Relaxed structures: Al(111) on AlF3(10−10) (rhombohedral trifluoride structure)

The metal film is strained to fit the substrate, and the learned potential PET-MAD placed it. DFT then relaxed the substrate's upper half and the film's two nearest planes, with the rest of the film rigid.

The substrate's slab alone (24 Al and 72 F atoms), relaxed in r2SCAN+rVV10:
96
Lattice="-1.7228 4.4818 0 -23.3193 -8.9636 0 0 0 29.9982" pbc="T T F"
F -21.205 -7.579 5.5
F -9.545 -3.097 5.5
F -16.714 -1.867 5.503
F -5.054 2.615 5.503
F -19.537 -4.306 6.797
F -13.285 -3.166 6.797
F -7.877 0.176 6.797
F -1.625 1.316 6.797
Al -15.685 -5.927 6.904
F -23.544 -5.522 6.922
F -17.073 -4.95 6.921
Al -23.168 -3.868 6.903
Al -4.026 -1.445 6.904
F -11.884 -1.04 6.922
F -5.413 -0.468 6.921
Al -11.508 0.614 6.903
F -22.653 -7.672 7.902
F -10.993 -3.19 7.902
F -17.852 -2.755 7.905
F -6.192 1.727 7.905
F -14.711 -5.113 8.058
Al -18.469 -4.488 8.078
F -21.901 -3.817 8.059
Al -12.613 -2.316 8.077
F -3.051 -0.632 8.058
Al -6.809 -0.006 8.078
F -10.241 0.665 8.059
Al -0.953 2.166 8.077
F -18.784 -6.233 8.369
F -7.124 -1.751 8.369
F -14.015 -1.231 8.37
F -2.355 3.251 8.37
F -19.675 -3.987 9.309
F -13.171 -3.496 9.309
F -8.015 0.495 9.309
F -1.512 0.986 9.309
Al -19.433 -7.47 9.477
F -23.383 -5.896 9.477
Al -13.603 -5.229 9.477
F -17.205 -4.562 9.477
Al -7.773 -2.988 9.477
F -11.724 -1.414 9.477
Al -1.943 -0.747 9.477
F -5.545 -0.08 9.477
F -20.922 -6.496 9.749
F -15.78 -2.468 9.749
F -9.263 -2.014 9.749
F -4.12 2.014 9.749
F -14.958 -4.716 10.573
F -21.819 -4.275 10.574
F -3.298 -0.234 10.573
F -10.159 0.207 10.574
Al -22.285 -6.007 10.838
Al -16.464 -3.742 10.839
Al -10.625 -1.525 10.839
Al -4.804 0.74 10.839
F -18.669 -6.649 10.92
F -7.009 -2.167 10.92
F -14.21 -0.844 10.921
F -2.55 3.638 10.921
F -22.701 -7.735 11.028
F -11.042 -3.253 11.028
F -17.93 -2.738 11.029
F -6.271 1.743 11.029
F -23.576 -5.517 11.966
F -17.095 -4.971 11.967
F -11.916 -1.035 11.966
F -5.435 -0.489 11.967
Al -23.244 -8.905 12.291
F -21.155 -6.104 12.252
Al -11.584 -4.424 12.291
F -15.69 -2.914 12.253
Al -19.119 -2.233 12.291
F -9.495 -1.622 12.252
F -4.03 1.568 12.253
Al -7.46 2.249 12.291
F -19.728 -3.97 12.48
F -13.201 -3.541 12.481
F -8.069 0.512 12.48
F -1.541 0.941 12.481
F -18.795 -6.252 13.449
Al -20.206 -5.306 13.435
Al -14.45 -2.868 13.435
F -7.135 -1.77 13.449
F -14.038 -1.219 13.448
Al -8.546 -0.824 13.435
Al -2.79 1.614 13.435
F -2.378 3.263 13.448
F -22.539 -8.057 13.551
F -10.879 -3.576 13.551
F -18.028 -2.389 13.552
F -6.369 2.093 13.552
F -20.938 -4.91 14.821
F -14.727 -3.64 14.828
F -9.278 -0.429 14.821
F -3.068 0.842 14.828

The strained film alone (72 Al atoms), relaxed in r2SCAN+rVV10:
72
Lattice="-1.7228 4.4818 0 -23.3193 -8.9636 0 0 0 29.9982" pbc="T T F"
Al -22.065 -8.368 16.955
Al -19.474 -7.372 16.955
Al -16.883 -6.376 16.955
Al -21.63 -5.629 16.955
Al -14.292 -5.38 16.955
Al -19.039 -4.633 16.955
Al -11.7 -4.384 16.955
Al -16.448 -3.637 16.955
Al -9.109 -3.388 16.955
Al -13.857 -2.641 16.955
Al -6.518 -2.392 16.955
Al -11.266 -1.645 16.955
Al -3.927 -1.396 16.955
Al -8.675 -0.649 16.955
Al -1.336 -0.4 16.955
Al -6.084 0.347 16.955
Al -3.493 1.343 16.955
Al -0.902 2.339 16.955
Al -22.637 -6.876 19.315
Al -20.045 -5.88 19.315
Al -17.454 -4.884 19.315
Al -22.202 -4.137 19.315
Al -14.863 -3.888 19.315
Al -19.611 -3.141 19.315
Al -12.272 -2.892 19.315
Al -17.02 -2.145 19.315
Al -9.681 -1.896 19.315
Al -14.429 -1.149 19.315
Al -7.09 -0.9 19.315
Al -11.838 -0.153 19.315
Al -4.499 0.096 19.315
Al -9.247 0.843 19.315
Al -1.908 1.092 19.315
Al -6.656 1.839 19.315
Al -4.065 2.835 19.315
Al -1.474 3.831 19.315
Al -21.054 -7.123 21.669
Al -18.463 -6.127 21.669
Al -23.211 -5.38 21.669
Al -15.872 -5.131 21.669
Al -20.62 -4.385 21.669
Al -13.281 -4.136 21.669
Al -18.029 -3.389 21.669
Al -10.69 -3.14 21.669
Al -15.438 -2.393 21.669
Al -8.099 -2.144 21.669
Al -12.846 -1.397 21.669
Al -5.507 -1.148 21.669
Al -10.255 -0.401 21.669
Al -2.916 -0.152 21.669
Al -7.664 0.595 21.669
Al -0.325 0.844 21.669
Al -5.073 1.591 21.669
Al -2.482 2.587 21.669
Al -22.062 -8.368 23.972
Al -19.471 -7.372 23.972
Al -16.88 -6.376 23.972
Al -21.628 -5.629 23.972
Al -14.289 -5.38 23.972
Al -19.037 -4.634 23.972
Al -11.698 -4.385 23.972
Al -16.446 -3.638 23.972
Al -9.107 -3.389 23.972
Al -13.855 -2.642 23.972
Al -6.516 -2.393 23.972
Al -11.264 -1.646 23.972
Al -3.925 -1.397 23.972
Al -8.673 -0.65 23.972
Al -1.334 -0.401 23.972
Al -6.082 0.346 23.972
Al -3.491 1.342 23.972
Al -0.9 2.338 23.972
